Relaxed surfaces of Sc6Ni2In (Immm)

Miller indices refer to the conventional cell with roughly a = 8.7 Å, b = 8.9 Å, c = 9.4 Å. A slab's termination, or an adsorbate's site, needn't be the most stable one. Unless it was free, the lattice is the bulk crystal's, which may come from another functional.

A (100) slab (6 In, 12 Ni and 36 Sc atoms), relaxed in r2SCAN:
54
Lattice="8.9458 0 0 0 9.35 0 0 0 27.4013" pbc="T T F"
Sc 4.473 3.139 7.628
Sc 4.473 6.211 7.628
Sc 2.8 0 7.808
Sc 6.146 0 7.808
Ni 4.473 1.305 9.142
Ni 4.473 8.045 9.142
In 0 0 9.161
Ni 3.177 4.675 9.321
Ni 5.769 4.675 9.321
Sc 1.866 2.538 9.394
Sc 7.079 2.538 9.394
In 0 4.675 9.424
Sc 1.866 6.812 9.394
Sc 7.079 6.812 9.394
Sc 2.838 0 11.108
Sc 6.108 0 11.108
Sc 4.473 3.042 11.063
Sc 4.473 6.308 11.063
Sc 0 1.643 11.928
Sc 0 7.707 11.928
Sc 1.674 4.675 11.981
Sc 7.272 4.675 11.981
Ni 1.278 0 13.701
In 4.473 0 13.701
Ni 7.667 0 13.701
Sc 2.567 2.14 13.701
Sc 6.378 2.14 13.701
Ni 0 3.418 13.701
In 4.473 4.675 13.701
Ni 0 5.932 13.701
Sc 2.567 7.21 13.701
Sc 6.378 7.21 13.701
Sc 1.674 4.675 15.42
Sc 7.272 4.675 15.42
Sc 0 1.643 15.473
Sc 0 7.707 15.473
Sc 2.838 0 16.293
Sc 6.108 0 16.293
Sc 4.473 3.042 16.338
Sc 4.473 6.308 16.338
Sc 1.866 2.538 18.007
Sc 7.079 2.538 18.007
In 0 4.675 17.978
Sc 1.866 6.812 18.007
Sc 7.079 6.812 18.007
Ni 3.177 4.675 18.081
Ni 5.769 4.675 18.081
In 0 0 18.241
Ni 4.473 1.305 18.259
Ni 4.473 8.045 18.259
Sc 2.8 0 19.594
Sc 6.146 0 19.594
Sc 4.473 3.139 19.774
Sc 4.473 6.211 19.774

A (110) slab (8 In, 16 Ni and 48 Sc atoms), relaxed in r2SCAN:
72
Lattice="9.35 0 0 0 12.5611 0 0 0 27.4598" pbc="T T F"
In 4.675 8.484 7.642
In 0 9.833 7.68
Sc 4.675 5.686 8.312
Sc 0 0.198 8.4
Sc 2.803 10.7 8.72
Sc 6.547 10.7 8.72
Sc 1.767 4.325 8.944
Sc 7.583 4.325 8.944
Sc 1.65 7.644 9.2
Sc 7.7 7.644 9.2
Sc 3.117 1.412 9.405
Sc 6.233 1.412 9.405
Ni 4.675 11.898 9.797
Ni 0 5.591 9.976
Ni 3.385 6.244 10.41
Ni 5.965 6.244 10.41
Ni 1.298 0.116 10.531
Ni 8.052 0.116 10.531
Sc 4.675 8.686 10.54
Sc 0 2.452 10.694
Sc 0 10.221 10.655
Sc 4.675 3.874 10.793
Ni 0 7.418 11.507
Ni 4.675 1.112 11.572
Sc 3.044 11.4 11.811
Sc 6.306 11.4 11.811
Sc 1.697 5.11 11.925
Sc 7.653 5.11 11.925
Sc 2.168 8.198 12.318
Sc 7.182 8.198 12.318
Sc 2.519 1.918 12.469
Sc 6.831 1.918 12.469
Sc 4.675 6.258 13.008
Sc 0 12.541 13.007
In 0 9.508 13.662
In 4.675 9.531 13.663
In 0 3.301 13.797
In 4.675 3.325 13.797
Sc 4.675 0.292 14.453
Sc 0 6.575 14.452
Sc 2.156 10.915 14.991
Sc 7.194 10.915 14.991
Sc 2.507 4.635 15.142
Sc 6.843 4.635 15.142
Sc 2.978 7.723 15.535
Sc 6.372 7.723 15.535
Sc 1.631 1.433 15.649
Sc 7.719 1.433 15.649
Ni 0 11.721 15.888
Ni 4.675 5.414 15.953
Sc 0 8.959 16.666
Sc 4.675 2.611 16.804
Sc 4.675 10.381 16.766
Ni 3.377 0.156 16.929
Ni 5.973 0.156 16.929
Sc 0 4.146 16.92
Ni 1.29 6.588 17.05
Ni 8.06 6.588 17.05
Ni 4.675 7.241 17.484
Ni 0 0.935 17.663
Sc 1.558 11.42 18.054
Sc 7.792 11.42 18.054
Sc 3.025 5.189 18.26
Sc 6.325 5.189 18.26
Sc 2.908 8.508 18.516
Sc 6.442 8.508 18.516
Sc 1.872 2.133 18.74
Sc 7.478 2.133 18.74
Sc 4.675 0.074 19.06
Sc 0 7.146 19.148
In 4.675 2.999 19.78
In 0 4.349 19.818

A (111) slab (8 In, 16 Ni and 48 Sc atoms), relaxed in r2SCAN:
72
Lattice="12.5611 0 0 6.1901 11.2632 0 0 0 24.2216" pbc="T T F"
Sc 4.977 4.557 7.746
Sc 12.401 2.421 7.815
Ni 6.433 6.549 7.835
Ni 11.517 8.172 7.828
In 9.372 1.982 8.035
Sc 10.601 10.527 7.956
Sc 13.797 9.64 8.051
Sc 16.982 10.601 8.1
In 3.171 2.101 8.193
Sc 8.769 7.839 8.185
Sc 14.344 4.915 8.327
Sc 11.284 5.678 8.291
Sc 8.061 4.625 8.436
Sc 16.383 7.555 8.397
Sc 6.36 1.741 8.908
Ni 6.297 8.673 8.889
Ni 13.49 7.14 9.019
Sc 7.511 11.013 8.985
Ni 11.65 0.914 9.807
Ni 12.511 10.64 9.916
Sc 11.331 8.434 10.23
Sc 6.168 6.391 10.32
Sc 10.731 3.209 10.435
Sc 8.781 0.439 10.673
Sc 13.854 2.536 10.665
Sc 4.536 3.468 10.793
In 15.592 5.927 10.756
In 9.459 6.004 10.832
Sc 3.914 0.315 10.884
Sc 14.447 8.563 10.876
Sc 17.631 9.547 10.907
Sc 8.137 8.872 11.167
Sc 12.696 5.637 11.386
Ni 6.362 1.342 11.465
Ni 7.123 11.181 11.487
Sc 7.61 3.534 11.584
Sc 11.413 1.106 12.638
Ni 5.529 4.722 12.734
Ni 12.66 3.298 12.757
Sc 12.517 10.266 12.835
Sc 4.515 7.031 13.055
Sc 2.547 4.325 13.338
Sc 7.582 6.356 13.314
Sc 10.766 7.34 13.346
Sc 1.925 1.172 13.429
In 15.753 9.899 13.39
Sc 10.241 4.201 13.548
In 9.62 9.976 13.466
Sc 5.169 2.104 13.557
Sc 8.292 1.431 13.786
Sc 6.484 9.512 13.901
Sc 13.882 7.469 13.991
Ni 12.702 5.263 14.305
Ni 7.373 3.726 14.414
Sc 5.141 4.89 15.237
Ni 11.723 8.763 15.203
Sc 12.662 2.899 15.314
Ni 6.355 7.23 15.332
Sc 10.961 0.015 15.786
Sc 8.83 8.349 15.825
Sc 13.929 10.225 15.931
Sc 10.869 10.988 15.895
In 3.291 2.538 16.029
Sc 16.444 8.064 16.037
Sc 8.23 5.302 16.122
In 9.651 2.657 16.186
Sc 11.416 6.263 16.171
Sc 14.612 5.376 16.265
Sc 6.622 2.219 16.407
Ni 13.695 7.731 16.393
Ni 6.218 9.354 16.387
Sc 1.484 0.083 16.475

A (101) slab (8 In, 16 Ni and 48 Sc atoms), relaxed in r2SCAN:
72
Lattice="7.8295 0 0 2.3918 14.6845 0 0 0 27.7301" pbc="T T F"
In 7.774 5.489 7.572
Ni 4.405 2.331 8.447
Sc 2.257 3.874 8.377
Ni 1.633 9.819 8.445
Sc 7.264 11.293 8.357
Sc 7.117 2.597 8.917
Sc 2.38 7.151 8.92
Sc 4.298 9.828 9.02
Sc 7.67 14.54 9.027
Sc 2.304 0.718 9.094
Sc 5.217 5.019 9.095
Sc 7.26 8.069 9.076
Sc 2.454 12.336 9.095
Ni 1.554 2.668 10.541
Ni 3.096 4.973 10.545
Ni 6.578 10.1 10.482
Ni 8.174 12.315 10.489
In 7.756 0.139 10.609
Sc 8.13 5.228 10.562
In 4.889 7.427 10.647
Sc 5.414 12.589 10.574
Sc 4.289 2.502 10.814
Sc 9.309 9.829 10.8
Sc 7.366 2.581 12.179
Sc 2.474 6.906 12.172
Sc 4.593 9.932 12.175
Sc 7.672 14.245 12.184
Sc 2.199 0.53 12.564
Sc 5.364 5.129 12.563
Sc 7.231 7.871 12.55
Sc 2.644 12.483 12.553
Sc 2.269 3.883 12.993
Sc 7.337 11.228 12.968
Ni 8.033 5.31 13.063
Ni 5.312 12.652 13.054
In 4.76 2.151 13.871
In 1.98 9.507 13.859
Ni 6.537 6.348 14.667
Sc 4.471 7.775 14.737
Ni 3.819 13.69 14.676
Sc 7.233 0.43 14.762
Sc 7.338 3.787 15.18
Sc 1.375 6.529 15.167
Sc 4.541 11.128 15.166
Sc 6.488 13.859 15.177
Sc 9.289 12.098 15.546
Sc 2.147 1.726 15.555
Sc 4.266 4.752 15.559
Sc 7.203 9.077 15.551
Sc 5.261 1.829 16.93
Sc 2.451 9.156 16.916
In 1.851 4.231 17.083
In 6.813 11.519 17.121
Ni 7.992 1.559 17.248
Sc 6.439 6.43 17.169
Ni 3.644 6.685 17.185
Ni 5.185 8.99 17.189
Sc 3.717 13.753 17.156
Ni 8.787 14.028 17.242
Sc 1.522 6.639 18.635
Sc 4.436 10.941 18.636
Sc 6.678 14.007 18.635
Sc 2.442 1.83 18.71
Sc 7.309 3.589 18.654
Sc 9.291 11.803 18.703
Sc 4.36 4.507 18.81
Sc 7.452 9.061 18.813
Ni 5.107 1.839 19.285
Ni 2.335 9.327 19.283
Sc 7.305 0.365 19.373
Sc 4.482 7.784 19.353
In 6.796 6.169 20.159
